Relaxed surfaces of Si9Cu56Au12 (R-3)

Miller indices refer to the conventional cell with roughly a = 7.6 Å, c = 58.5 Å. A slab's termination, or an adsorbate's site, needn't be the most stable one. Unless it was free, the lattice is the bulk crystal's, which may come from another functional.

A (0001) slab (12 Au, 56 Cu and 9 Si atoms), relaxed in r2SCAN:
77
Lattice="7.5936 0 0 -3.7968 6.5762 0 0 0 31.2703" pbc="T T F"
Au 3.871 3.791 6.975
Au 3.871 0.953 7.156
Au -1.293 2.287 7.2
Au 1.44 2.285 7.202
Au -1.367 5.183 7.193
Au 1.517 5.182 7.193
Cu -3.723 6.521 7.318
Cu 0.073 1.483 9.362
Cu 2.619 1.517 9.443
Cu 5.122 1.517 9.442
Cu -1.178 3.714 9.437
Cu 1.325 3.714 9.436
Cu -2.489 5.899 9.438
Cu 0.074 5.882 9.367
Cu 2.636 5.898 9.439
Cu 3.87 3.675 9.501
Si 0.074 0.05 11.446
Si 0.074 4.428 11.447
Cu 2.612 0.033 11.483
Cu 5.128 0.033 11.482
Cu -1.185 2.225 11.482
Cu 1.332 2.226 11.482
Si 3.871 2.228 11.472
Cu -2.452 4.428 11.512
Cu 2.598 4.427 11.512
Cu 0.074 1.475 13.547
Cu 2.629 1.514 13.543
Cu 5.112 1.514 13.541
Cu -1.165 3.705 13.545
Cu 1.313 3.705 13.546
Cu -2.483 5.902 13.548
Cu 0.074 5.854 13.543
Cu 2.631 5.902 13.548
Cu 3.871 3.663 13.556
Si 0.074 0.04 15.614
Cu 2.606 0.041 15.612
Cu 5.136 0.039 15.612
Cu -1.192 2.232 15.614
Cu 1.34 2.232 15.616
Si 3.873 2.228 15.619
Cu -2.457 4.424 15.614
Si 0.076 4.42 15.609
Cu 2.603 4.424 15.616
Cu 1.313 0.757 17.68
Cu 3.874 0.799 17.682
Cu 6.425 0.757 17.681
Cu 2.632 2.948 17.685
Cu 5.113 2.946 17.683
Cu 0.075 2.99 17.686
Cu -1.166 5.139 17.672
Cu 1.317 5.14 17.685
Cu 3.869 5.185 17.68
Cu 2.606 0.048 19.716
Cu 5.145 0.044 19.746
Cu -1.19 2.223 19.746
Cu 1.35 2.236 19.745
Cu -2.463 4.422 19.716
Cu 2.608 4.415 19.745
Si 0.066 0.045 19.782
Si 3.867 2.234 19.781
Si 0.077 4.422 19.756
Cu -1.175 5.146 21.726
Cu 1.313 0.751 21.788
Cu 3.86 0.794 21.791
Cu 0.068 2.983 21.786
Cu 5.112 2.962 21.791
Cu 1.319 5.151 21.785
Cu 3.875 5.189 21.79
Cu 6.418 0.762 21.866
Cu 2.609 2.962 21.861
Cu -3.64 6.569 23.91
Au 2.493 1.361 24.034
Au -1.188 2.347 24.027
Au 3.934 3.86 24.035
Au 1.244 6.556 24.026
Au 1.182 3.784 24.072
Au -1.277 5.203 24.252
